Relaxed structures from a DFT study of RhCl3 adsorbed on Si-terminated MnP-type RhSi(011) (axes b < a < c) precovered with 3.8 N(CH3)2 per nm²

They can include metastable forms and reference structures, such as a clean host or a free molecule. Learned potentials proposed many of the starting structures, and made any amorphous part.

A slab (C12H36N6Rh48Si48), relaxed in rev-vdW-DF2 with the first 48 atoms held:
150
Lattice="13.2151 0 0 -5.5688 11.9845 0 0 0 25" pbc="T T F"
Si 12.645 1.027 6
Si 5.431 1.414 6
Si 7.949 4.023 6
Si 0.735 4.41 6
Si 3.253 7.019 6
Si 9.255 7.406 6
Si -1.443 10.016 6
Si 4.559 10.403 6
Rh 10.353 0.718 6.726
Rh 1.421 2.201 6.726
Rh 5.657 3.714 6.726
Rh 9.94 5.197 6.726
Rh 0.961 6.71 6.726
Rh 5.244 8.194 6.726
Rh -3.735 9.707 6.726
Rh 0.548 11.19 6.726
Rh 3.475 0.243 6.992
Rh 7.711 1.756 6.992
Rh -1.221 3.239 6.992
Rh 3.015 4.752 6.992
Rh 7.298 6.235 6.992
Rh -1.681 7.748 6.992
Rh 2.602 9.231 6.992
Rh 6.838 10.744 6.992
Si 3.701 2.543 7.718
Si 9.702 2.93 7.718
Si -0.995 5.539 7.718
Si 5.006 5.926 7.718
Si 7.524 8.535 7.718
Si 0.31 8.922 7.718
Si 2.828 11.531 7.718
Si -4.386 11.918 7.718
Si 0.161 2.173 8.795
Si 6.162 2.559 8.795
Si 8.68 5.169 8.795
Si 1.466 5.556 8.795
Si 3.984 8.165 8.795
Si -3.23 8.552 8.795
Si -0.712 11.161 8.795
Si 5.289 11.548 8.795
Rh 6.848 0.35 9.521
Rh 11.084 1.863 9.521
Rh 2.152 3.346 9.521
Rh 6.388 4.859 9.521
Rh -2.544 6.343 9.521
Rh 1.692 7.856 9.521
Rh 5.975 9.339 9.521
Rh -3.004 10.852 9.521
Rh 4.234 1.388 9.718
Rh 8.434 2.92 9.718
Rh -0.457 4.393 9.71
Rh 3.739 5.932 9.704
Rh 8.053 7.383 9.719
Rh -0.962 8.922 9.72
Rh 3.366 10.382 9.712
Rh 7.56 11.92 9.715
Si 4.426 3.709 10.439
Si 10.456 4.073 10.448
Si 9.115 0.703 10.489
Si 1.94 1.068 10.48
Si -0.268 6.717 10.479
Si 5.755 7.087 10.482
Si 8.23 9.713 10.466
Si 1.079 10.063 10.457
Si 5.653 0.419 11.714
Si 11.653 0.788 11.72
Si 0.96 3.41 11.71
Si 7.006 3.779 11.677
Si 9.437 6.435 11.672
Si 2.257 6.827 11.708
Si 4.776 9.417 11.718
Si -2.451 9.797 11.708
Rh 3.309 0.169 12.212
Rh 7.718 1.566 12.217
Rh -1.369 3.145 12.17
Rh 3.012 4.585 12.153
Rh 7.114 6.157 12.222
Rh -1.676 7.555 12.23
Rh 2.431 9.172 12.204
Rh 6.832 10.556 12.213
Rh 4.999 2.613 12.42
Rh 9.237 4.132 12.44
Rh 0.321 5.606 12.434
Rh 4.51 7.146 12.448
Rh 8.811 8.607 12.413
Rh -0.185 10.121 12.394
Rh 0.708 1.131 12.455
Rh 4.113 11.605 12.475
Si 5.206 4.935 13.027
Si -1.968 5.308 13.027
Si 9.915 1.929 13.289
Si 2.718 2.313 13.269
Si 0.539 7.963 13.293
Si 6.548 8.326 13.299
Si -4.199 10.903 13.319
Si 1.808 11.275 13.321
H -3.427 8.632 14.822
H -0.61 10.976 14.784
H 0.592 3.269 14.911
H 2.728 8.553 14.949
H 11.816 0.614 14.962
N 10.276 2.043 14.994
N 2.627 2.739 14.962
N 0.765 7.798 15.015
N 6.336 8.397 15.029
H 5.983 10.46 14.99
N -3.874 10.683 15.018
N 1.432 11.464 15.013
H 8.891 3.609 15.248
H 4.669 2.328 15.27
H 6.653 6.341 15.332
H -1.164 7.043 15.378
H 8.947 0.071 15.521
H 1.357 0.714 15.494
C 1.477 3.395 15.553
C -3.524 9.404 15.604
C 0.125 11.192 15.58
C 11.333 1.31 15.662
C 3.838 2.873 15.745
H 1.653 4.483 15.678
C 2.042 8.058 15.655
C 5.966 9.624 15.704
C 9.734 3.134 15.777
H 4.149 3.936 15.848
C -0.222 7.23 15.913
C 6.352 7.235 15.896
H 12.109 1.998 16.046
H 10.497 3.919 15.972
H 2.518 7.114 15.992
C -3.97 11.751 15.992
C 2.416 11.849 16.004
H -2.555 9.473 16.137
H 4.945 9.554 16.131
H 5.329 0.085 16.15
H 5.356 7.05 16.346
H 8.926 9.067 16.33
H 0.152 10.326 16.27
H 0.128 6.275 16.351
H 10.943 0.732 16.525
H 7.667 0.776 16.548
H 1.915 8.706 16.543
H 6.663 9.853 16.535
H -3.014 11.884 16.536
H 1.254 2.971 16.553
H 7.073 7.379 16.724
H -4.756 11.532 16.742
H 3.687 2.463 16.762
H 9.365 2.768 16.753
H -0.432 7.924 16.75
H 2.56 11.045 16.753

A slab (C12H36N6Rh48Si48), relaxed in rev-vdW-DF2 with the first 48 atoms held:
150
Lattice="13.2151 0 0 -5.5688 11.9845 0 0 0 25" pbc="T T F"
Si 12.645 1.027 6
Si 5.431 1.414 6
Si 7.949 4.023 6
Si 0.735 4.41 6
Si 3.253 7.019 6
Si 9.255 7.406 6
Si -1.443 10.016 6
Si 4.559 10.403 6
Rh 10.353 0.718 6.726
Rh 1.421 2.201 6.726
Rh 5.657 3.714 6.726
Rh 9.94 5.197 6.726
Rh 0.961 6.71 6.726
Rh 5.244 8.194 6.726
Rh -3.735 9.707 6.726
Rh 0.548 11.19 6.726
Rh 3.475 0.243 6.992
Rh 7.711 1.756 6.992
Rh -1.221 3.239 6.992
Rh 3.015 4.752 6.992
Rh 7.298 6.235 6.992
Rh -1.681 7.748 6.992
Rh 2.602 9.231 6.992
Rh 6.838 10.744 6.992
Si 3.701 2.543 7.718
Si 9.702 2.93 7.718
Si -0.995 5.539 7.718
Si 5.006 5.926 7.718
Si 7.524 8.535 7.718
Si 0.31 8.922 7.718
Si 2.828 11.531 7.718
Si -4.386 11.918 7.718
Si 0.161 2.173 8.795
Si 6.162 2.559 8.795
Si 8.68 5.169 8.795
Si 1.466 5.556 8.795
Si 3.984 8.165 8.795
Si -3.23 8.552 8.795
Si -0.712 11.161 8.795
Si 5.289 11.548 8.795
Rh 6.848 0.35 9.521
Rh 11.084 1.863 9.521
Rh 2.152 3.346 9.521
Rh 6.388 4.859 9.521
Rh -2.544 6.343 9.521
Rh 1.692 7.856 9.521
Rh 5.975 9.339 9.521
Rh -3.004 10.852 9.521
Rh 4.234 1.388 9.718
Rh 8.434 2.92 9.718
Rh -0.457 4.393 9.71
Rh 3.739 5.932 9.704
Rh 8.053 7.383 9.719
Rh -0.962 8.922 9.72
Rh 3.366 10.382 9.712
Rh 7.56 11.92 9.715
Si 4.425 3.709 10.439
Si 10.456 4.073 10.448
Si 9.115 0.703 10.488
Si 1.94 1.068 10.48
Si -0.268 6.717 10.479
Si 5.755 7.087 10.482
Si 8.23 9.713 10.466
Si 1.079 10.063 10.457
Si 5.653 0.419 11.714
Si 11.653 0.788 11.721
Si 0.96 3.411 11.71
Si 7.006 3.78 11.677
Si 9.437 6.435 11.672
Si 2.256 6.827 11.709
Si 4.776 9.417 11.718
Si -2.451 9.797 11.708
Rh 3.309 0.169 12.212
Rh 7.718 1.567 12.216
Rh -1.369 3.146 12.171
Rh 3.013 4.585 12.153
Rh 7.114 6.158 12.222
Rh -1.676 7.556 12.23
Rh 2.431 9.172 12.204
Rh 6.832 10.556 12.213
Rh 4.999 2.613 12.42
Rh 9.237 4.133 12.44
Rh 0.321 5.606 12.435
Rh 4.51 7.146 12.448
Rh 8.811 8.607 12.414
Rh -0.185 10.121 12.394
Rh 0.708 1.131 12.455
Rh 4.113 11.605 12.475
Si 5.206 4.935 13.026
Si -1.969 5.308 13.027
Si 9.914 1.929 13.289
Si 2.719 2.313 13.269
Si 0.539 7.963 13.293
Si 6.548 8.326 13.3
Si -4.199 10.904 13.318
Si 1.809 11.274 13.32
H -3.424 8.634 14.821
H -0.61 11.001 14.789
H 0.59 3.263 14.912
H 11.817 0.625 14.968
N 10.268 2.044 14.996
N 2.627 2.741 14.962
N 0.764 7.8 15.015
N 6.338 8.4 15.029
H 2.727 8.553 14.95
H 6.005 10.466 14.991
N -3.874 10.684 15.017
N 1.439 11.462 15.014
H 8.869 3.599 15.245
H 4.671 2.339 15.269
H 6.643 6.342 15.335
H -1.167 7.048 15.378
H 8.963 0.04 15.516
H 1.352 0.714 15.493
C 1.475 3.394 15.553
C -3.522 9.405 15.604
C 0.13 11.202 15.584
C 11.328 1.32 15.666
C 3.838 2.881 15.744
H 1.646 4.484 15.674
C 2.041 8.057 15.655
C 5.975 9.629 15.704
C 9.715 3.132 15.776
H 4.145 3.945 15.846
C -0.225 7.233 15.913
C 6.346 7.239 15.898
H 12.1 2.014 16.05
H 10.471 3.924 15.971
H 2.517 7.112 15.991
C -3.972 11.752 15.991
C 2.431 11.83 16.003
H -2.553 9.476 16.137
H 4.951 9.568 16.125
H 5.348 0.094 16.163
H 5.347 7.059 16.345
H 8.928 9.067 16.33
H 0.15 10.33 16.266
H 0.124 6.278 16.352
H 10.942 0.742 16.53
H 1.914 8.704 16.545
H 6.669 9.851 16.539
H -3.016 11.888 16.535
H 7.697 0.759 16.551
H 1.255 2.972 16.553
H 7.065 7.379 16.727
H 2.567 11.021 16.748
H -4.757 11.531 16.742
H 3.689 2.471 16.761
H 9.349 2.764 16.753
H -0.434 7.928 16.75

A slab (C12H36N6Rh48Si48), relaxed in rev-vdW-DF2 with the first 48 atoms held:
150
Lattice="13.2151 0 0 -5.5688 11.9845 0 0 0 25" pbc="T T F"
Si 12.645 1.027 6
Si 5.431 1.414 6
Si 7.949 4.023 6
Si 0.735 4.41 6
Si 3.253 7.019 6
Si 9.255 7.406 6
Si -1.443 10.016 6
Si 4.559 10.403 6
Rh 10.353 0.718 6.726
Rh 1.421 2.201 6.726
Rh 5.657 3.714 6.726
Rh 9.94 5.197 6.726
Rh 0.961 6.71 6.726
Rh 5.244 8.194 6.726
Rh -3.735 9.707 6.726
Rh 0.548 11.19 6.726
Rh 3.475 0.243 6.992
Rh 7.711 1.756 6.992
Rh -1.221 3.239 6.992
Rh 3.015 4.752 6.992
Rh 7.298 6.235 6.992
Rh -1.681 7.748 6.992
Rh 2.602 9.231 6.992
Rh 6.838 10.744 6.992
Si 3.701 2.543 7.718
Si 9.702 2.93 7.718
Si -0.995 5.539 7.718
Si 5.006 5.926 7.718
Si 7.524 8.535 7.718
Si 0.31 8.922 7.718
Si 2.828 11.531 7.718
Si -4.386 11.918 7.718
Si 0.161 2.173 8.795
Si 6.162 2.559 8.795
Si 8.68 5.169 8.795
Si 1.466 5.556 8.795
Si 3.984 8.165 8.795
Si -3.23 8.552 8.795
Si -0.712 11.161 8.795
Si 5.289 11.548 8.795
Rh 6.848 0.35 9.521
Rh 11.084 1.863 9.521
Rh 2.152 3.346 9.521
Rh 6.388 4.859 9.521
Rh -2.544 6.343 9.521
Rh 1.692 7.856 9.521
Rh 5.975 9.339 9.521
Rh -3.004 10.852 9.521
Rh 4.234 1.386 9.721
Rh 8.431 2.927 9.717
Rh -0.455 4.392 9.708
Rh 3.735 5.926 9.707
Rh 8.054 7.388 9.715
Rh -0.959 8.922 9.72
Rh 3.358 10.38 9.713
Rh 7.563 11.921 9.722
Si 10.457 4.074 10.441
Si 9.109 0.713 10.472
Si 1.949 1.073 10.5
Si 4.41 3.716 10.454
Si -0.265 6.715 10.479
Si 5.745 7.067 10.465
Si 8.254 9.716 10.467
Si 1.066 10.063 10.469
Si 5.639 0.413 11.713
Si 11.651 0.795 11.717
Si 0.975 3.407 11.716
Si 6.951 3.789 11.713
Si 9.441 6.435 11.668
Si 2.262 6.804 11.711
Si 4.719 9.429 11.677
Si -2.447 9.802 11.705
Rh 7.704 1.567 12.204
Rh -1.372 3.154 12.156
Rh 3.022 4.572 12.188
Rh 7.128 6.14 12.183
Rh -1.672 7.555 12.227
Rh 2.417 9.152 12.203
Rh 6.821 10.542 12.207
Rh 3.297 0.175 12.26
Rh 4.989 2.611 12.404
Rh 9.218 4.128 12.419
Rh 0.317 5.6 12.434
Rh 8.819 8.589 12.424
Rh -0.184 10.129 12.427
Rh 4.109 11.611 12.445
Rh 0.688 1.128 12.451
Rh 4.524 7.117 12.468
Si -1.974 5.301 13.021
Si 6.525 8.302 13.031
Si 9.895 1.94 13.275
Si 2.722 2.347 13.313
Si 5.191 4.902 13.3
Si 0.531 7.95 13.3
Si -4.178 10.928 13.278
Si 1.825 11.276 13.303
H 2.297 4.702 14.824
H -1.997 9.972 14.843
H 11.552 0.368 14.941
H 5.774 2.673 14.909
H -0.475 11.718 14.936
N 10.288 2.04 14.975
N 2.482 2.613 15.021
N 5.541 4.765 15.001
N 0.717 7.816 15.029
H 2.654 8.635 15.009
N -4.051 10.419 14.955
N 1.616 11.542 15.013
H 9.127 3.774 15.251
H 7.087 10.514 15.265
H 5.418 6.832 15.366
H -1.195 7.005 15.363
H 3.686 11.48 15.351
H 2.599 0.577 15.498
C 11.333 1.236 15.578
C 5.819 3.494 15.644
C 2.188 3.915 15.588
C -2.822 9.956 15.57
H 12.274 1.813 15.696
C 9.948 3.222 15.738
C 1.978 8.097 15.692
C 0.331 11.613 15.677
H 10.81 3.919 15.833
C 8.011 10.32 15.829
C 5.624 5.894 15.904
C -0.258 7.194 15.906
H -2.94 8.916 15.928
C 2.749 11.617 15.912
C 2.427 1.54 15.992
H 1.148 3.95 15.974
H 2.482 7.161 16.008
H 6.832 3.493 16.094
H 0.112 6.231 16.311
H 7.938 9.306 16.268
H 0.132 10.705 16.282
H 5.864 0.501 16.358
H 8.362 0.614 16.423
H 2.869 4.144 16.432
H 6.63 5.968 16.364
H -2.539 10.581 16.441
H 1.44 1.501 16.494
H 5.09 3.282 16.451
H 11.026 0.874 16.579
H 1.814 8.713 16.596
H 4.883 5.802 16.723
H 2.692 10.827 16.685
H 8.074 11.046 16.663
H 3.195 1.68 16.779
H 9.623 2.943 16.758
H -0.481 7.855 16.765

A slab (C12H36N6Rh48Si48), relaxed in rev-vdW-DF2 with the first 48 atoms held:
150
Lattice="13.2151 0 0 -5.5688 11.9845 0 0 0 25" pbc="T T F"
Si 12.645 1.027 6
Si 5.431 1.414 6
Si 7.949 4.023 6
Si 0.735 4.41 6
Si 3.253 7.019 6
Si 9.255 7.406 6
Si -1.443 10.016 6
Si 4.559 10.403 6
Rh 10.353 0.718 6.726
Rh 1.421 2.201 6.726
Rh 5.657 3.714 6.726
Rh 9.94 5.197 6.726
Rh 0.961 6.71 6.726
Rh 5.244 8.194 6.726
Rh -3.735 9.707 6.726
Rh 0.548 11.19 6.726
Rh 3.475 0.243 6.992
Rh 7.711 1.756 6.992
Rh -1.221 3.239 6.992
Rh 3.015 4.752 6.992
Rh 7.298 6.235 6.992
Rh -1.681 7.748 6.992
Rh 2.602 9.231 6.992
Rh 6.838 10.744 6.992
Si 3.701 2.543 7.718
Si 9.702 2.93 7.718
Si -0.995 5.539 7.718
Si 5.006 5.926 7.718
Si 7.524 8.535 7.718
Si 0.31 8.922 7.718
Si 2.828 11.531 7.718
Si -4.386 11.918 7.718
Si 0.161 2.173 8.795
Si 6.162 2.559 8.795
Si 8.68 5.169 8.795
Si 1.466 5.556 8.795
Si 3.984 8.165 8.795
Si -3.23 8.552 8.795
Si -0.712 11.161 8.795
Si 5.289 11.548 8.795
Rh 6.848 0.35 9.521
Rh 11.084 1.863 9.521
Rh 2.152 3.346 9.521
Rh 6.388 4.859 9.521
Rh -2.544 6.343 9.521
Rh 1.692 7.856 9.521
Rh 5.975 9.339 9.521
Rh -3.004 10.852 9.521
Rh 4.239 1.393 9.708
Rh 8.431 2.925 9.715
Rh -0.462 4.393 9.71
Rh 3.737 5.928 9.72
Rh 8.054 7.384 9.714
Rh -0.96 8.921 9.723
Rh 3.366 10.381 9.715
Rh 7.558 11.916 9.712
Si 10.448 4.077 10.443
Si 9.113 0.708 10.48
Si 1.932 1.076 10.455
Si 4.427 3.721 10.454
Si -0.263 6.714 10.487
Si 5.755 7.078 10.483
Si 8.227 9.711 10.468
Si 1.083 10.056 10.465
Si 5.668 0.411 11.698
Si 11.65 0.794 11.72
Si 0.92 3.45 11.673
Si 6.96 3.813 11.71
Si 9.431 6.447 11.673
Si 2.256 6.808 11.724
Si 4.777 9.405 11.739
Si -2.442 9.79 11.704
Rh 3.321 0.163 12.17
Rh 7.719 1.58 12.209
Rh -1.384 3.156 12.161
Rh 3.01 4.551 12.198
Rh 7.119 6.172 12.208
Rh -1.679 7.557 12.229
Rh 2.436 9.155 12.215
Rh 6.824 10.556 12.214
Rh 0.702 1.135 12.446
Rh 5.016 2.606 12.403
Rh 9.217 4.141 12.428
Rh 8.816 8.626 12.424
Rh -0.176 10.122 12.405
Rh 0.312 5.621 12.463
Rh 4.51 7.117 12.451
Rh 4.114 11.605 12.461
Si 2.719 2.318 13.031
Si -1.987 5.309 13.031
Si 9.903 1.938 13.277
Si 5.217 4.926 13.276
Si 0.533 7.969 13.314
Si 6.553 8.301 13.308
Si -4.201 10.92 13.296
Si 1.822 11.283 13.308
H -0.606 11.285 14.773
H 11.746 0.553 14.951
N 10.276 2.057 14.98
H 6.269 2.841 14.979
N 5.271 4.7 15.014
N 0.672 7.874 15.049
N 6.437 8.412 15.046
H -3.423 8.786 14.971
H 5.507 10.293 15.004
N -3.817 10.853 14.996
N 1.472 11.551 14.997
H 2.598 8.726 15.08
H 1.425 0.923 15.312
H 8.921 3.648 15.25
H -1.22 6.999 15.341
H 4.246 6.499 15.373
H 7.24 6.493 15.364
H 3.477 11.918 15.491
C 11.372 1.349 15.612
C 5.563 3.408 15.608
C -3.322 9.654 15.644
C 0.143 11.445 15.566
H 4.646 2.79 15.733
C 9.79 3.186 15.746
C 5.977 9.606 15.725
H 12.217 2.032 15.832
H 3.328 5.033 15.829
C 4.341 5.489 15.804
C 1.868 8.272 15.768
C 1.763 0.032 15.861
H 10.568 3.972 15.865
C -0.313 7.245 15.91
C 7.016 7.411 15.926
H -2.252 9.753 15.911
C 2.495 11.856 15.976
H 5.445 0.39 16.108
H 6.809 10.148 16.219
H 2.778 0.233 16.259
H 2.338 7.397 16.255
H 0.073 10.605 16.285
H 0.082 6.315 16.364
H 7.95 7.774 16.393
H 7.864 0.841 16.475
H 5.23 9.347 16.501
H 11.048 0.892 16.569
H 6.014 3.544 16.61
H 1.625 9.001 16.565
H -3.883 9.449 16.576
H 6.315 7.161 16.742
H -0.597 7.928 16.734
H -4.484 11.87 16.725
H 9.48 2.86 16.758
H 4.699 5.58 16.845
H 2.538 11.076 16.761

A slab (C12Cl3H36N6Rh49Si48), relaxed in rev-vdW-DF2 with the first 48 atoms held:
154
Lattice="13.2151 0 0 -5.5688 11.9845 0 0 0 25" pbc="T T F"
Si 12.645 1.027 6
Si 5.431 1.414 6
Si 7.949 4.023 6
Si 0.735 4.41 6
Si 3.253 7.019 6
Si 9.255 7.406 6
Si -1.443 10.016 6
Si 4.559 10.403 6
Rh 10.353 0.718 6.726
Rh 1.421 2.201 6.726
Rh 5.657 3.714 6.726
Rh 9.94 5.197 6.726
Rh 0.961 6.71 6.726
Rh 5.244 8.194 6.726
Rh -3.735 9.707 6.726
Rh 0.548 11.19 6.726
Rh 3.475 0.243 6.992
Rh 7.711 1.756 6.992
Rh -1.221 3.239 6.992
Rh 3.015 4.752 6.992
Rh 7.298 6.235 6.992
Rh -1.681 7.748 6.992
Rh 2.602 9.231 6.992
Rh 6.838 10.744 6.992
Si 3.701 2.543 7.718
Si 9.702 2.93 7.718
Si -0.995 5.539 7.718
Si 5.006 5.926 7.718
Si 7.524 8.535 7.718
Si 0.31 8.922 7.718
Si 2.828 11.531 7.718
Si -4.386 11.918 7.718
Si 0.161 2.173 8.795
Si 6.162 2.559 8.795
Si 8.68 5.169 8.795
Si 1.466 5.556 8.795
Si 3.984 8.165 8.795
Si -3.23 8.552 8.795
Si -0.712 11.161 8.795
Si 5.289 11.548 8.795
Rh 6.848 0.35 9.521
Rh 11.084 1.863 9.521
Rh 2.152 3.346 9.521
Rh 6.388 4.859 9.521
Rh -2.544 6.343 9.521
Rh 1.692 7.856 9.521
Rh 5.975 9.339 9.521
Rh -3.004 10.852 9.521
Rh 4.239 1.395 9.717
Rh 8.434 2.935 9.726
Rh -0.455 4.388 9.705
Rh 3.749 5.93 9.728
Rh 8.051 7.378 9.727
Rh -0.959 8.923 9.702
Rh 3.356 10.381 9.74
Rh 7.564 11.925 9.707
Si -0.283 6.709 10.425
Si 8.243 9.713 10.443
Si 9.105 0.729 10.476
Si 1.942 1.073 10.479
Si 4.426 3.714 10.477
Si 10.466 4.072 10.465
Si 5.745 7.073 10.549
Si 1.011 10.103 10.504
Si 2.304 6.763 11.636
Si 5.673 0.412 11.708
Si 11.679 0.826 11.705
Si 0.988 3.379 11.719
Si 6.959 3.824 11.724
Si 9.459 6.404 11.7
Si 4.803 9.4 11.679
Si -2.382 9.825 11.704
Rh -1.674 7.568 12.147
Rh 2.432 9.143 12.147
Rh 3.319 0.184 12.196
Rh -1.366 3.164 12.18
Rh 3.037 4.555 12.218
Rh 6.862 10.572 12.171
Rh 7.751 1.575 12.252
Rh 7.124 6.193 12.27
Rh 5.023 2.592 12.415
Rh 9.234 4.151 12.436
Rh 0.306 5.573 12.379
Rh 8.853 8.617 12.378
Rh 4.164 11.593 12.405
Rh 0.714 1.119 12.465
Rh 4.495 7.155 12.571
Rh -0.112 10.177 12.607
Si 0.462 7.785 13.159
Si 9.957 1.969 13.302
Si 2.752 2.31 13.295
Si 5.227 4.936 13.329
Si -1.959 5.277 13.284
Si 6.599 8.382 13.324
Si -4.171 10.895 13.318
Si 1.954 11.322 13.307
H 12.398 1.725 14.717
Rh 1.421 9.081 14.682
H 7.441 3.931 14.816
H -3.53 8.573 14.795
H 6.172 10.798 14.786
Cl 3.315 7.771 14.866
N 10.316 1.881 15.008
N 2.699 2.413 15.03
N 5.468 4.624 15.036
N -2.084 5.643 14.983
H 9.031 5.735 14.975
N 6.4 8.711 15.016
N -3.981 10.619 15.024
H 0.932 3.529 15.088
Cl -0.676 10.046 15.15
H 0.004 5.789 15.242
H 3.871 0.679 15.418
C 11.669 1.905 15.523
C 5.974 10.003 15.524
Cl 2.305 11.37 15.489
H 1.246 0.621 15.56
H 8.32 2.009 15.649
H 4.737 2.208 15.624
C 6.702 4.13 15.606
H 3.514 5.193 15.552
H 6.533 6.699 15.558
C -3.744 9.306 15.593
C 9.871 5.786 15.684
H 4.89 9.999 15.746
C 3.759 1.72 15.765
C 1.674 3.109 15.783
C -0.926 5.904 15.819
H -1.309 2.885 15.982
C 4.455 4.903 16.034
C 6.37 7.677 16.025
C -4.184 11.63 16.036
C 9.333 2.052 16.059
H 6.526 3.19 16.164
H 9.83 6.757 16.208
H -0.951 6.934 16.226
H 8.595 8.961 16.162
H 11.795 1.125 16.298
H 7.141 4.853 16.322
H -2.873 9.332 16.269
H 2.076 3.939 16.387
H 9.739 4.996 16.448
H 1.146 2.427 16.477
H 5.396 7.671 16.543
H 6.512 10.242 16.459
H 9.47 3.024 16.57
H -5.077 11.409 16.65
H 4.284 4.021 16.671
H -0.889 5.197 16.671
H 4.764 5.727 16.701
H -3.319 11.678 16.721
H 9.434 1.258 16.82
H 3.526 1.703 16.84
H 7.151 7.839 16.794

A slab (C12Cl3H36N6Rh49Si48), relaxed in rev-vdW-DF2 with the first 48 atoms held:
154
Lattice="13.2151 0 0 -5.5688 11.9845 0 0 0 25" pbc="T T F"
Si 12.645 1.027 6
Si 5.431 1.414 6
Si 7.949 4.023 6
Si 0.735 4.41 6
Si 3.253 7.019 6
Si 9.255 7.406 6
Si -1.443 10.016 6
Si 4.559 10.403 6
Rh 10.353 0.718 6.726
Rh 1.421 2.201 6.726
Rh 5.657 3.714 6.726
Rh 9.94 5.197 6.726
Rh 0.961 6.71 6.726
Rh 5.244 8.194 6.726
Rh -3.735 9.707 6.726
Rh 0.548 11.19 6.726
Rh 3.475 0.243 6.992
Rh 7.711 1.756 6.992
Rh -1.221 3.239 6.992
Rh 3.015 4.752 6.992
Rh 7.298 6.235 6.992
Rh -1.681 7.748 6.992
Rh 2.602 9.231 6.992
Rh 6.838 10.744 6.992
Si 3.701 2.543 7.718
Si 9.702 2.93 7.718
Si -0.995 5.539 7.718
Si 5.006 5.926 7.718
Si 7.524 8.535 7.718
Si 0.31 8.922 7.718
Si 2.828 11.531 7.718
Si -4.386 11.918 7.718
Si 0.161 2.173 8.795
Si 6.162 2.559 8.795
Si 8.68 5.169 8.795
Si 1.466 5.556 8.795
Si 3.984 8.165 8.795
Si -3.23 8.552 8.795
Si -0.712 11.161 8.795
Si 5.289 11.548 8.795
Rh 6.848 0.35 9.521
Rh 11.084 1.863 9.521
Rh 2.152 3.346 9.521
Rh 6.388 4.859 9.521
Rh -2.544 6.343 9.521
Rh 1.692 7.856 9.521
Rh 5.975 9.339 9.521
Rh -3.004 10.852 9.521
Rh 4.239 1.395 9.717
Rh 8.434 2.934 9.726
Rh -0.455 4.388 9.705
Rh 3.749 5.929 9.727
Rh 8.051 7.378 9.727
Rh -0.959 8.924 9.702
Rh 3.356 10.381 9.74
Rh 7.564 11.925 9.707
Si -0.283 6.709 10.425
Si 8.243 9.713 10.443
Si 9.106 0.729 10.476
Si 1.942 1.073 10.479
Si 4.426 3.714 10.476
Si 10.466 4.072 10.465
Si 5.745 7.073 10.549
Si 1.012 10.103 10.504
Si 2.304 6.763 11.636
Si 5.673 0.412 11.708
Si 11.679 0.826 11.705
Si 0.987 3.379 11.719
Si 6.96 3.823 11.724
Si 9.459 6.404 11.699
Si 4.803 9.399 11.679
Si -2.382 9.825 11.704
Rh -1.673 7.567 12.146
Rh 2.433 9.143 12.146
Rh 3.319 0.183 12.196
Rh -1.366 3.163 12.18
Rh 3.037 4.555 12.217
Rh 6.862 10.571 12.171
Rh 7.751 1.574 12.253
Rh 7.124 6.192 12.269
Rh 5.023 2.591 12.414
Rh 9.235 4.15 12.436
Rh 0.307 5.573 12.379
Rh 8.853 8.616 12.378
Rh 4.165 11.593 12.405
Rh 0.714 1.119 12.465
Rh 4.495 7.154 12.572
Rh -0.112 10.176 12.607
Si 0.463 7.785 13.159
Si 9.958 1.968 13.303
Si 2.752 2.31 13.294
Si 5.228 4.934 13.328
Si -1.958 5.278 13.284
Si 6.6 8.381 13.323
Si -4.171 10.893 13.319
Si 1.955 11.321 13.308
H 12.403 1.737 14.712
Rh 1.422 9.08 14.683
H 7.438 3.911 14.807
H -3.558 8.564 14.795
H 6.167 10.793 14.791
Cl 3.316 7.769 14.868
N 10.32 1.883 15.008
N 2.7 2.412 15.03
N 5.47 4.616 15.034
N -2.089 5.646 14.982
H 9.025 5.705 14.969
N 6.404 8.707 15.016
N -3.983 10.616 15.024
H 0.943 3.545 15.089
Cl -0.674 10.046 15.151
H -0.003 5.813 15.251
H 3.868 0.674 15.41
C 11.675 1.917 15.519
C 5.974 9.996 15.528
Cl 2.309 11.367 15.489
H 1.255 0.619 15.563
H 4.736 2.2 15.628
C 6.703 4.114 15.6
H 3.521 5.196 15.557
H 6.549 6.693 15.554
C -3.748 9.303 15.594
H 8.326 2 15.657
C 9.862 5.774 15.68
C 3.757 1.713 15.763
C 1.679 3.112 15.784
C -0.938 5.923 15.822
H 4.891 9.987 15.753
H -1.307 2.9 15.973
C 4.461 4.898 16.035
C 6.378 7.669 16.022
C -4.182 11.627 16.038
C 9.341 2.046 16.063
H 6.523 3.174 16.156
H 9.804 6.748 16.197
H -0.974 6.954 16.224
H 8.599 8.969 16.183
H 11.807 1.141 16.297
H 7.147 4.833 16.316
H -2.863 9.322 16.252
H 2.086 3.933 16.396
H 9.741 4.987 16.448
H 1.142 2.43 16.471
H 5.403 7.655 16.538
H 6.514 10.234 16.462
H 9.475 3.016 16.578
H -5.078 11.41 16.649
H 4.287 4.014 16.669
H -0.898 5.22 16.677
H 4.779 5.717 16.705
H -3.318 11.669 16.724
H 9.447 1.249 16.821
H 3.521 1.69 16.838
H 7.157 7.834 16.793
